Relaxed structures from a DFT study of an O vacancy in amorphous InGaZnO4 of low density (5.24 g/cm³)

They can include metastable forms and reference structures, such as a clean host or a free molecule. Learned potentials proposed many of the starting structures, and made any amorphous part.

A periodic cell (Ga24In24O95Zn24, charge +2), relaxed in HSE06:
167
Lattice="13.4749 0 0 0 13.4749 0 0 0 13.4749" pbc="T T T"
O 2.451 5.537 0.007
O 9.452 12.129 0.275
O 8.251 3.242 0.372
Zn 11.745 5.952 0.367
O 11 1.254 0.466
O 5.169 7.597 0.464
O 1.419 8.859 0.51
O 11.583 4.052 0.71
In 6.558 4.36 0.794
Zn 10.627 9.064 0.807
In 1.207 6.885 0.941
O 13.407 13.41 0.922
Zn 8.536 7.105 0.973
O 2.939 0.412 1.172
O 10.492 7.146 1.301
O 8.666 9.281 1.34
Zn 0.391 10.176 1.377
In 9.958 2.783 1.639
O 1.417 3.584 1.669
O 4.889 4.856 1.839
Ga 1.417 13.055 1.891
O 7.407 5.936 2.032
O 12.13 9.502 1.972
Zn 8.922 12.811 1.998
Zn 11.924 0.562 2.113
O 12.995 6.181 2.07
Zn 5.36 6.774 2.154
In 13.012 3.99 2.377
O 7.281 11.662 2.353
O 2.537 6.56 2.534
O 1.413 11.331 2.464
O 9.223 1.052 2.618
In 3.058 4.446 2.711
Ga 8.32 10.197 2.897
Ga 3.465 0.938 2.964
O 11.867 2.309 2.963
In 11.792 7.558 3.049
O 9.864 4.191 3.19
O 5.087 0.299 3.531
O 3.717 2.636 3.51
O 9.66 11.412 3.481
O 1.849 0.254 3.567
O 6.968 3.003 3.65
In 11.665 10.749 3.634
O 12.337 12.74 3.585
In 7.975 4.773 3.705
Ga 6.218 12.369 3.659
O 4.937 7.47 3.937
Zn 8.258 1.62 4.149
O 10.68 8.916 4.144
Ga 3.122 7.067 4.175
Zn 5.383 2.301 4.425
O 13.218 4.252 4.438
O 7.916 9.153 4.377
O 5.499 10.865 4.439
In 1.286 11.863 4.523
In 11.091 3.28 4.736
O 13.406 10.235 4.716
O 3.006 5.3 4.76
O 12.931 7.324 4.903
O 7.492 13.194 4.925
In 6.02 8.743 5.109
O 2.253 8.214 5.283
Zn 9.205 12.17 5.302
In 12.301 0.255 5.42
O 9.383 2.389 5.52
O 8.034 5.707 5.501
Ga 0.483 8.713 5.529
Ga 9.453 9.078 5.49
Ga 12.869 5.646 5.604
O 11.069 5.199 5.724
Ga 4.502 11.182 5.933
O 2.827 11.794 5.926
O 12.367 2.163 6.059
Zn 0.549 3.137 6.106
O 0.427 12.793 6.223
O 5.606 1.636 6.306
O 10.538 13.161 6.261
Ga 3.277 4.639 6.412
Ga 9.635 5.997 6.394
Ga 6.653 0.16 6.55
O 4.58 9.434 6.508
O 9.425 10.607 6.492
O 5.103 4.434 6.649
O 2.449 2.974 6.676
O 9.772 7.799 6.713
O 0.304 4.929 6.98
O 6.748 7.779 7.011
O 5.648 12.172 7.021
Zn 2.81 8.537 7.139
In 9.727 1.345 7.231
In 6.756 5.608 7.226
O 0.852 9.02 7.335
Ga 5.66 2.916 7.624
In 1.93 12.716 7.623
O 7.918 0.464 7.816
O 7.324 3.569 7.907
O 2.828 5.682 7.9
O 8.923 5.754 8.105
Zn 8.48 7.766 8.184
Zn 5.514 8.752 8.152
Zn 10.038 10.996 8.244
Ga 2.719 2.457 8.454
O 10.133 2.954 8.597
Ga 1.129 5.18 8.602
O 3.717 8.234 8.794
O 3.537 11.819 8.811
Ga 5.345 11.852 8.83
Ga 8.744 4.107 8.945
In 0.088 9.908 8.94
O 2.158 0.802 8.971
O 4.473 2.751 9.035
O 10.163 0.259 9.167
O 1.49 3.511 9.334
O 6.213 5.949 9.258
O 5.991 10.188 9.307
O 11.686 10.836 9.323
O 0.752 11.86 9.26
In 4.196 6.298 9.429
Zn 12.379 12.796 9.549
O 12.615 1.216 9.586
O 0.207 6.332 9.594
O 8.767 11.449 9.635
Ga 8.301 13.249 9.577
Ga 10.931 1.835 9.828
O 8.602 8.677 9.783
O 6.407 12.928 9.813
Ga 7.584 10.177 10.192
Zn 0.591 2.141 10.343
Zn 3.633 8.966 10.643
In 2.567 12.362 10.556
O 8.363 4.326 10.699
O 3.511 5.097 10.918
O 13.382 9.036 10.853
Zn 7.068 5.777 11.103
In 4.68 3.437 11.176
Ga 0.476 7.074 11.166
O 4.997 7.697 11.175
Zn 5.823 0.404 11.319
O 2.652 10.443 11.348
O 8.367 0.505 11.359
O 10.444 2.228 11.544
In 11.848 10.415 11.48
O 2.143 7.781 11.579
Zn 9.076 8.23 11.573
O 6.2 2.196 11.691
O 11.87 12.599 11.664
In 8.243 2.622 11.849
O 4.105 13.22 11.775
O 1.447 0.016 11.971
O 7.331 9.892 12.001
O 0.169 2.835 12.087
Ga 1.404 9.459 12.245
In 10.117 0.107 12.449
O 3.223 2.505 12.436
O 5.799 4.924 12.405
O 10.355 9.422 12.402
O 7.964 7.035 12.511
In 4.084 6.396 12.599
Zn 6.282 8.333 12.579
Ga 13.433 12.728 12.715
Ga 3.019 0.736 12.834
Zn 11.908 2.702 12.812
O 13.209 6.582 12.757
O 0.051 10.859 12.84
In 1.677 3.737 13.055
Zn 8.444 10.631 13.31

A periodic cell (Ga24In24O95Zn24), relaxed in r2SCAN:
167
Lattice="13.4749 0 0 0 13.4749 0 0 0 13.4749" pbc="T T T"
O 8.308 3.525 0.182
In 7.067 5.37 0.214
O 10.435 7.193 0.244
Zn 11.887 5.993 0.257
O 9.498 12.15 0.268
O 2.884 5.421 0.399
O 5.532 7.312 0.373
O 10.951 1.272 0.529
Zn 10.896 9.066 0.648
O 1.512 8.787 0.727
O 11.497 4.134 0.763
O 13.214 13.408 0.957
O 2.808 0.52 1.102
In 1.351 6.792 1.12
O 8.945 9.265 1.417
Zn 0.416 10.172 1.429
In 9.801 2.821 1.457
O 1.307 3.843 1.766
Zn 9.188 7.205 1.834
Ga 1.294 13.158 1.843
Zn 8.853 12.915 1.886
O 7.908 5.816 2.002
O 12.136 9.517 2.039
O 12.945 6.38 2.108
Zn 4.873 7.068 2.112
Zn 11.808 0.686 2.295
O 5.182 5.1 2.267
O 7.251 11.712 2.301
O 1.395 11.44 2.416
O 8.946 1.201 2.497
In 12.875 4.167 2.469
In 3.181 4.526 2.636
O 2.819 6.795 2.626
Ga 8.392 10.306 2.816
Ga 3.401 0.988 2.853
O 11.438 2.601 2.983
O 3.714 2.671 3.414
In 11.927 7.771 3.399
O 9.665 11.603 3.381
O 4.93 0.228 3.539
O 1.778 0.378 3.506
In 6.801 4.914 3.527
O 10.137 6.761 3.504
In 11.736 10.992 3.597
Ga 6.171 12.376 3.62
O 12.281 12.97 3.848
O 6.786 2.933 3.902
O 5.02 7.498 4.035
Zn 8.189 1.696 4.161
O 8.04 9.204 4.267
Ga 3.218 7.093 4.403
O 5.574 10.827 4.427
Zn 5.211 2.128 4.543
O 13.217 4.2 4.537
O 11.006 9.333 4.532
In 1.329 12.003 4.502
O 0.098 10.279 4.589
O 3.042 5.283 4.771
O 7.348 13.267 4.905
In 11.238 3.119 5.043
O 7.824 5.71 5.139
Ga 9.588 6.271 5.233
O 13.043 7.322 5.155
In 6.204 8.751 5.158
Zn 9.074 12.27 5.167
O 2.295 8.234 5.44
O 9.346 2.483 5.463
Ga 9.484 9.299 5.523
Ga 0.545 8.841 5.612
O 10.98 5.144 5.686
Ga 12.798 5.593 5.739
Ga 4.554 11.071 5.915
O 2.871 11.636 5.886
In 12.208 13.393 6.13
O 12.511 1.967 6.177
Zn 0.632 2.998 6.178
O 0.687 12.948 6.252
O 10.168 13.339 6.344
O 5.438 1.548 6.409
Ga 3.377 4.54 6.389
O 9.687 7.727 6.4
O 5.232 4.381 6.548
O 9.124 10.793 6.466
Ga 6.504 0.069 6.581
O 2.532 2.888 6.646
O 4.657 9.366 6.553
O 6.844 7.786 6.961
O 0.189 4.761 7.092
In 6.889 5.662 7.055
O 5.56 12.079 7.096
In 9.264 1.587 7.312
Zn 2.807 8.801 7.256
O 0.873 9.376 7.357
Ga 5.762 2.913 7.632
In 2.114 12.478 7.676
O 7.543 3.213 7.826
O 2.804 5.552 7.844
O 7.718 0.315 7.887
Zn 10.006 11.809 7.912
O 11.951 11.933 7.946
O 8.779 5.73 7.981
Zn 8.922 7.63 8.174
Zn 5.599 8.597 8.186
Ga 2.822 2.292 8.416
O 10.268 3.083 8.521
Ga 1.161 5.005 8.629
In 13.074 10.262 8.703
O 3.721 8.214 8.816
O 2.545 0.589 8.917
Ga 8.818 4.162 8.853
Ga 5.433 11.591 8.908
O 4.518 2.85 9.005
O 6.063 5.79 9.033
O 3.616 11.417 8.973
O 9.938 0.453 9.154
O 6.318 10.007 9.236
O 1.554 3.311 9.301
O 0.853 11.894 9.347
In 4.092 6.23 9.361
O 12.633 1.37 9.571
O 8.947 11.448 9.582
Zn 12.611 12.957 9.55
O 0.363 6.132 9.748
Ga 8.217 13.177 9.688
Ga 10.913 1.903 9.783
O 8.926 8.423 9.87
O 6.38 12.72 9.964
Ga 7.956 9.983 10.117
Zn 0.543 2.247 10.502
O 8.308 4.258 10.582
Zn 3.616 8.953 10.643
In 2.565 12.219 10.639
Zn 7.018 5.768 10.709
O 3.338 5.093 10.904
O 5.05 7.712 11.089
In 4.589 3.423 11.157
Zn 5.72 0.353 11.312
Ga 0.684 6.816 11.342
In 12.067 10.103 11.275
O 8.323 0.464 11.45
O 10.451 2.217 11.545
O 2.604 10.304 11.503
O 11.907 12.614 11.535
O 6.12 2.143 11.593
O 13.315 8.433 11.73
In 8.159 2.595 11.793
O 2.333 7.608 11.792
O 4.004 13.235 11.827
Zn 9.358 7.899 11.853
O 7.508 9.819 11.935
O 1.344 13.471 11.96
O 0.14 2.804 12.248
O 5.748 4.942 12.16
O 7.838 6.783 12.192
O 10.382 9.564 12.318
In 10.184 0.086 12.387
O 3.048 2.599 12.381
Zn 6.442 8.277 12.367
Ga 1.39 9.287 12.428
In 4.093 6.408 12.487
Ga 13.344 12.665 12.732
Ga 2.858 0.83 12.756
Zn 11.855 2.718 12.872
O 0.247 5.826 12.905
O 0.045 10.815 12.907
In 1.575 3.973 13.104
Zn 8.734 10.544 13.164

A periodic cell (Ga24In24O95Zn24), relaxed in HSE06:
167
Lattice="13.4749 0 0 0 13.4749 0 0 0 13.4749" pbc="T T T"
O 8.35 3.518 0.161
In 7.138 5.359 0.156
O 9.457 12.177 0.245
Zn 11.876 5.983 0.264
O 10.428 7.194 0.253
O 2.876 5.416 0.381
O 5.513 7.305 0.358
O 10.988 1.263 0.521
O 1.506 8.754 0.724
Zn 10.892 9.066 0.665
O 11.502 4.12 0.767
O 13.244 13.372 0.98
O 2.822 0.492 1.119
In 1.334 6.764 1.106
In 9.832 2.791 1.433
O 8.94 9.276 1.422
Zn 0.429 10.144 1.443
O 1.305 3.855 1.777
Zn 9.166 7.207 1.832
Zn 8.826 12.919 1.878
Ga 1.324 13.107 1.857
O 7.871 5.82 1.972
O 12.928 6.373 2.108
Zn 4.849 7.061 2.094
O 12.138 9.513 2.061
Zn 11.854 0.682 2.303
O 7.237 11.712 2.31
O 5.137 5.115 2.352
O 8.943 1.215 2.47
In 12.874 4.17 2.466
O 1.399 11.403 2.457
O 2.758 6.757 2.626
In 3.158 4.527 2.687
Ga 8.389 10.316 2.819
Ga 3.393 0.984 2.865
O 11.454 2.599 2.98
O 3.692 2.665 3.429
In 11.905 7.764 3.392
O 9.66 11.607 3.379
O 4.937 0.244 3.524
O 1.782 0.347 3.511
In 6.807 4.894 3.501
O 10.12 6.761 3.495
In 11.722 10.979 3.619
Ga 6.164 12.388 3.623
O 6.791 2.929 3.886
O 12.275 12.947 3.863
O 4.936 7.605 3.978
Zn 8.202 1.703 4.146
O 7.998 9.233 4.271
Ga 3.175 7.12 4.38
O 5.532 10.865 4.44
Zn 5.217 2.122 4.53
O 13.205 4.218 4.524
O 10.961 9.318 4.507
In 1.309 12 4.534
O 0.062 10.297 4.644
O 3.051 5.316 4.793
O 7.347 13.266 4.906
In 11.243 3.112 5.034
O 7.821 5.675 5.12
O 13.002 7.33 5.15
In 6.127 8.805 5.111
Ga 9.573 6.255 5.214
Zn 9.076 12.269 5.178
O 2.245 8.23 5.44
O 9.374 2.443 5.461
Ga 9.449 9.285 5.514
Ga 0.506 8.84 5.633
O 10.966 5.132 5.663
Ga 12.776 5.599 5.724
Ga 4.527 11.116 5.937
O 2.862 11.715 5.911
O 12.528 1.975 6.148
In 12.212 13.409 6.13
Zn 0.638 3.031 6.17
O 0.668 12.941 6.278
O 5.457 1.562 6.409
Ga 3.393 4.575 6.403
O 9.665 7.71 6.387
O 10.191 13.33 6.351
O 4.597 9.409 6.545
O 9.148 10.782 6.461
Ga 6.511 0.08 6.583
O 2.542 2.931 6.649
O 5.246 4.407 6.569
O 6.738 7.797 6.855
In 6.876 5.728 7.027
O 0.185 4.795 7.075
O 5.562 12.098 7.106
In 9.27 1.572 7.315
Zn 2.778 8.778 7.259
O 0.831 9.328 7.387
Ga 5.772 2.929 7.63
In 2.119 12.544 7.7
O 7.556 3.148 7.848
O 7.748 0.276 7.87
O 2.808 5.58 7.854
Zn 10.022 11.796 7.909
O 8.754 5.716 7.97
O 11.962 11.934 7.979
Zn 5.582 8.634 8.143
Zn 9.089 7.57 8.217
Ga 2.834 2.341 8.416
O 10.265 3.082 8.512
Ga 1.154 5.044 8.609
In 13.097 10.292 8.724
Ga 8.801 4.14 8.832
O 3.725 8.201 8.81
O 2.538 0.649 8.911
Ga 5.454 11.605 8.916
O 4.532 2.874 9.008
O 6.079 5.825 9.009
O 3.636 11.475 8.995
O 9.938 0.467 9.154
O 6.342 10.013 9.211
O 1.554 3.359 9.28
In 4.116 6.226 9.362
O 0.88 11.915 9.355
O 12.627 1.385 9.577
O 8.958 11.446 9.578
Zn 12.619 12.968 9.578
Ga 8.235 13.173 9.686
Ga 10.908 1.913 9.781
O 0.335 6.123 9.755
O 8.998 8.435 9.86
O 6.405 12.725 9.972
Ga 7.978 9.972 10.094
Zn 0.52 2.318 10.464
O 8.306 4.239 10.565
Zn 3.597 8.909 10.645
Zn 7.019 5.75 10.69
In 2.578 12.183 10.673
O 3.39 5.078 10.897
O 5.043 7.685 11.088
In 4.605 3.403 11.178
Zn 5.736 0.329 11.341
Ga 0.673 6.798 11.348
In 12.084 10.081 11.279
O 8.355 0.476 11.442
O 10.462 2.227 11.543
O 2.6 10.272 11.509
O 6.131 2.127 11.603
O 11.921 12.637 11.562
O 13.315 8.414 11.736
In 8.165 2.587 11.781
O 2.326 7.581 11.784
O 4.018 13.212 11.844
Zn 9.37 7.915 11.855
O 7.541 9.78 11.91
O 1.378 13.41 12.007
O 0.166 2.815 12.238
O 5.773 4.925 12.166
O 7.851 6.78 12.167
O 10.407 9.573 12.332
In 10.199 0.094 12.391
O 3.068 2.577 12.405
Zn 6.433 8.263 12.359
Ga 1.388 9.259 12.433
In 4.101 6.384 12.486
Ga 2.875 0.805 12.774
Ga 13.353 12.641 12.752
Zn 11.875 2.724 12.855
O 0.24 5.811 12.908
O 0.041 10.791 12.917
In 1.595 3.949 13.127
Zn 8.738 10.544 13.154

A periodic cell (Ga24In24O95Zn24), relaxed in r2SCAN:
167
Lattice="13.4749 0 0 0 13.4749 0 0 0 13.4749" pbc="T T T"
O 8.235 3.587 0.189
O 10.443 6.908 0.191
O 2.868 5.469 0.328
Zn 12.034 5.874 0.327
O 9.423 12.223 0.264
In 6.924 5.425 0.357
O 5.473 7.311 0.448
O 10.869 1.339 0.493
O 1.279 8.812 0.52
O 13.367 0.119 0.78
O 11.632 4.006 0.919
Zn 10.587 8.74 0.914
O 2.898 0.452 1.037
In 1.411 6.853 1.105
O 8.834 9.409 1.444
Zn 0.272 10.138 1.443
In 9.703 2.868 1.526
O 1.509 3.7 1.699
Ga 1.334 13.121 1.768
Zn 11.834 0.618 2.021
O 12.056 9.422 2.035
Zn 8.912 12.856 2.005
O 7.877 6.122 2.055
Zn 9.764 6.163 2.124
O 13.145 6.185 2.055
O 5.422 5.023 2.255
Zn 5.104 7.01 2.264
O 1.428 11.379 2.283
O 7.276 11.713 2.392
In 13.116 3.959 2.515
In 3.358 4.511 2.535
O 2.96 6.814 2.536
O 9.147 1.135 2.61
Ga 3.451 0.966 2.813
Ga 8.366 10.275 2.941
O 9.622 4.233 3.11
O 12.06 2.127 3.273
In 11.649 7.485 3.343
O 12.448 12.735 3.349
O 1.82 0.323 3.429
O 3.764 2.646 3.399
In 7.322 4.729 3.496
O 9.675 11.526 3.515
O 4.963 0.219 3.57
In 11.686 10.813 3.634
Ga 6.205 12.369 3.704
O 6.852 2.83 3.943
Zn 8.25 1.582 4.236
O 5.013 7.486 4.151
Ga 3.19 7.075 4.337
In 1.331 11.921 4.383
Zn 5.245 2.104 4.55
O 8.01 9.274 4.477
O 5.499 10.835 4.456
O 13.1 4.259 4.58
O 10.938 9.147 4.582
O 0.084 10.251 4.59
In 10.911 3.372 4.691
O 2.913 5.27 4.67
In 12.376 0.518 5.033
O 13.008 7.315 5.045
O 7.468 13.192 4.963
O 7.775 5.699 5.324
In 6.145 8.784 5.251
Zn 9.22 12.2 5.349
O 2.284 8.252 5.356
O 9.33 2.397 5.585
O 10.897 5.298 5.649
Ga 0.506 8.781 5.553
Ga 12.722 5.665 5.737
Ga 9.495 9.23 5.658
O 2.811 11.713 5.872
Ga 4.521 11.182 5.96
O 0.477 13.025 5.991
O 10.725 13.158 5.99
O 12.098 2.187 6.228
Ga 9.37 6.052 6.192
Zn 0.294 3.108 6.282
Ga 3.145 4.527 6.303
O 5.461 1.456 6.439
O 4.962 4.303 6.534
Ga 6.711 0.121 6.645
O 4.637 9.467 6.629
O 2.232 2.926 6.66
O 9.627 7.794 6.744
O 9.31 10.727 6.696
O 5.73 12.085 7.042
In 6.615 5.554 7.11
O 6.752 7.752 7.099
In 10.029 1.258 7.15
O 13.434 4.857 7.185
Zn 2.832 8.757 7.165
O 0.881 9.192 7.348
In 1.836 12.64 7.501
Ga 5.525 2.859 7.623
O 8.121 0.373 7.761
O 7.189 3.51 7.827
O 2.663 5.577 7.782
O 8.763 5.669 7.948
Zn 8.507 7.675 8.343
Zn 5.526 8.655 8.284
Ga 2.582 2.398 8.434
Zn 10.036 10.946 8.412
O 10.107 2.861 8.591
Ga 1.031 5.093 8.638
Ga 8.681 3.999 8.777
O 3.632 8.262 8.835
O 3.544 11.668 8.758
Ga 5.373 11.717 8.835
O 2.207 0.679 8.877
O 4.31 2.814 9.021
O 5.924 5.893 9.094
In 0.114 9.824 9.084
O 10.314 0.128 9.156
O 0.683 11.853 9.19
In 3.921 6.268 9.317
O 1.367 3.419 9.375
O 6.08 10.103 9.405
O 11.683 10.701 9.438
Zn 12.289 12.779 9.544
Ga 8.323 13.19 9.54
O 12.651 1.216 9.638
O 0.417 6.48 9.581
O 6.389 12.96 9.681
O 8.78 11.389 9.812
Ga 10.943 1.806 9.851
O 8.647 8.44 10.029
Ga 7.688 9.993 10.361
In 2.522 12.427 10.418
O 8.266 4.336 10.506
Zn 0.574 2.073 10.562
Zn 3.708 9.098 10.656
Zn 6.934 5.803 10.762
O 3.242 5.178 10.908
O 13.419 8.919 11.018
Zn 5.736 0.47 11.122
In 4.539 3.503 11.143
O 8.35 0.597 11.231
Ga 0.715 6.988 11.24
O 5.051 7.841 11.169
O 2.57 10.494 11.3
O 6.103 2.238 11.528
O 10.438 2.261 11.55
In 11.778 10.379 11.588
O 11.803 12.603 11.648
O 4.009 13.339 11.646
O 2.301 7.811 11.723
O 1.339 0.143 11.8
In 8.129 2.72 11.774
Zn 9.353 7.703 12.039
O 7.269 9.978 12.145
O 0.098 2.918 12.192
O 5.669 4.986 12.187
O 3.026 2.63 12.333
O 7.728 6.776 12.269
Ga 1.389 9.506 12.294
In 10.048 0.163 12.408
In 4.074 6.502 12.472
Zn 6.425 8.319 12.549
O 10.263 9.42 12.483
Ga 13.387 12.782 12.632
Ga 2.913 0.857 12.713
O 0.256 6.01 12.743
O 0.046 10.917 12.843
Zn 11.853 2.735 12.901
In 1.571 4.027 13.038
Zn 8.628 10.556 13.329

A periodic cell (Ga24In24O95Zn24), relaxed in HSE06:
167
Lattice="13.4749 0 0 0 13.4749 0 0 0 13.4749" pbc="T T T"
O 8.361 3.635 0.177
In 7.211 5.516 0.225
Zn 11.995 5.977 0.151
O 2.897 5.504 0.295
O 9.353 12.306 0.261
O 10.935 1.37 0.475
O 5.61 7.238 0.46
O 1.309 8.795 0.466
Zn 10.552 8.802 0.717
O 11.565 4.178 0.773
O 13.35 13.471 0.889
In 1.425 6.844 1.047
O 2.856 0.425 1.117
O 8.851 9.466 1.383
Zn 0.275 10.088 1.384
In 9.821 2.894 1.577
O 1.453 3.837 1.691
Ga 1.338 13.032 1.849
O 13.09 6.319 1.958
O 12.018 9.44 1.973
Zn 8.829 12.899 1.987
Zn 11.881 0.683 2.087
O 7.86 6.032 2.096
Zn 5.106 6.935 2.251
In 13.018 4.134 2.391
O 1.365 11.299 2.371
O 7.248 11.711 2.414
O 9.038 1.183 2.542
O 5.282 4.995 2.499
O 2.898 6.795 2.537
Zn 9.692 6.023 2.614
In 3.262 4.496 2.663
Ga 3.417 0.913 2.883
O 11.8 2.438 2.917
Ga 8.378 10.281 2.901
O 9.51 4.152 3.233
In 11.662 7.548 3.222
O 1.822 0.205 3.52
O 3.65 2.597 3.475
In 7.155 4.67 3.515
O 9.656 11.546 3.527
O 12.326 12.816 3.511
O 4.951 0.198 3.606
In 11.67 10.827 3.562
Ga 6.199 12.357 3.74
O 6.783 2.807 4.118
O 4.969 7.551 4.11
Zn 8.216 1.594 4.199
Ga 3.168 7.113 4.313
O 8.001 9.233 4.4
O 13.127 4.295 4.466
O 10.905 9.156 4.466
O 5.518 10.827 4.503
In 1.368 11.82 4.479
Zn 5.15 2.077 4.613
O 0.013 10.247 4.631
In 10.968 3.267 4.683
O 2.886 5.319 4.729
O 12.938 7.316 5.002
O 7.443 13.173 5.021
In 6.15 8.773 5.214
O 7.776 5.656 5.303
O 2.234 8.259 5.345
In 12.321 0.198 5.402
Zn 9.179 12.135 5.372
O 9.441 2.194 5.537
Ga 0.451 8.753 5.557
Ga 9.489 9.168 5.571
O 10.905 5.162 5.681
Ga 12.702 5.643 5.661
O 2.863 11.709 5.932
O 12.283 2.113 6.006
Ga 4.551 11.13 6.013
Zn 0.42 3.123 6.083
Ga 9.386 5.974 6.153
O 0.499 12.795 6.163
Ga 3.163 4.575 6.348
O 10.634 12.988 6.335
O 5.396 1.457 6.509
O 4.972 4.351 6.584
O 9.684 7.724 6.633
O 4.629 9.402 6.617
Ga 6.637 0.117 6.671
O 2.31 2.941 6.667
O 9.258 10.618 6.653
O 6.803 7.764 7.035
O 0.037 4.839 7.059
In 6.642 5.575 7.097
O 5.705 12.072 7.11
In 9.818 1.202 7.248
Zn 2.813 8.681 7.169
O 0.847 9.131 7.356
Ga 5.532 2.889 7.649
In 1.955 12.614 7.605
O 7.203 3.53 7.817
O 2.658 5.607 7.822
O 7.967 0.411 7.87
O 8.783 5.671 7.926
Zn 8.567 7.702 8.237
Zn 5.547 8.6 8.258
Zn 10.055 11.054 8.311
Ga 2.617 2.415 8.453
O 10.107 2.876 8.549
Ga 0.992 5.093 8.58
Ga 8.691 4.019 8.774
O 3.656 8.219 8.833
O 2.258 0.699 8.911
O 3.572 11.672 8.857
Ga 5.399 11.682 8.906
In 0.096 9.881 9.036
O 4.335 2.855 9.059
O 5.954 6.005 9.056
O 10.23 0.184 9.207
O 1.377 3.446 9.348
In 3.942 6.236 9.347
O 0.752 11.854 9.265
O 6.125 10.052 9.358
O 11.709 10.816 9.372
O 12.629 1.247 9.595
O 0.287 6.394 9.573
Zn 12.351 12.813 9.578
Ga 8.284 13.19 9.633
O 8.783 11.399 9.727
Ga 10.921 1.829 9.838
O 6.384 12.877 9.839
O 8.724 8.476 9.928
Ga 7.73 10.003 10.315
Zn 0.505 2.175 10.519
O 8.258 4.312 10.496
In 2.555 12.408 10.528
Zn 6.964 5.821 10.719
Zn 3.691 9.049 10.658
O 3.347 5.138 10.944
O 13.404 8.965 10.944
In 4.599 3.468 11.22
Ga 0.697 6.969 11.182
O 5.046 7.822 11.219
Zn 5.756 0.417 11.272
O 8.368 0.611 11.303
O 2.629 10.484 11.366
O 10.448 2.302 11.526
In 11.8 10.429 11.53
O 6.139 2.204 11.592
O 2.265 7.805 11.623
Zn 9.469 7.809 11.742
O 11.837 12.652 11.663
In 8.153 2.728 11.806
O 4.01 13.336 11.761
O 1.361 0.103 11.896
O 7.245 10.011 12.079
O 0.141 2.9 12.22
O 5.795 4.97 12.198
O 7.824 6.857 12.162
Ga 1.381 9.481 12.239
O 10.161 9.687 12.339
In 10.088 0.203 12.442
O 3.076 2.631 12.426
In 4.189 6.443 12.506
Zn 6.463 8.337 12.534
O 0.317 5.98 12.693
Ga 13.391 12.768 12.692
Ga 2.893 0.861 12.794
O 0.038 10.897 12.828
Zn 11.844 2.816 12.863
In 1.609 4.055 13.022
O 10.731 7.224 13.111
Zn 8.589 10.642 13.269
